Relaxed surfaces of CsNi2P2 (C2/m)

Miller indices refer to the conventional cell with roughly a = 5.1 Å, b = 6.2 Å, c = 7.0 Å, beta = 106.3°. A slab's termination, or an adsorbate's site, needn't be the most stable one. Unless it was free, the lattice is the bulk crystal's, which may come from another functional.

A (001) slab (4 Cs, 8 Ni and 8 P atoms), relaxed in r2SCAN:
20
Lattice="5.1026 0 0 0 6.2311 0 0 0 29.7307" pbc="T T F"
Cs 0.007 0 8.478
P 5.052 3.116 10.684
P 2.5 0 10.753
Ni 4.119 1.263 11.539
Ni 1.561 1.861 11.514
Ni 1.561 4.37 11.514
Ni 4.119 4.969 11.539
P 0.631 0 12.339
P 3.177 3.116 12.319
Cs 0.58 3.116 14.848
Cs 3.127 0 14.883
P 0.53 0 17.412
P 3.076 3.116 17.392
Ni 2.146 1.255 18.216
Ni 4.691 1.853 18.192
Ni 4.691 4.378 18.192
Ni 2.146 4.976 18.216
P 3.758 0 19.046
P 1.207 3.116 18.978
Cs 3.7 3.116 21.253

A (001) slab (2 Cs, 4 Ni and 4 P atoms), relaxed in r2SCAN with the first 5 atoms held:
10
Lattice="4.0269 0 0 -0.794 3.9478 0 0 0 27.1979" pbc="T T F"
Cs 0 0 12.333
P 1.585 1.936 14.865
Ni 2.427 0.035 15.67
Ni -0.444 2.386 15.67
P 0.397 0.485 16.475
P 2.818 3.441 8.26
Ni 3.68 1.553 9.006
Ni 0.797 3.914 9.006
P 1.641 2.003 9.85
Cs 1.973 2.409 18.74
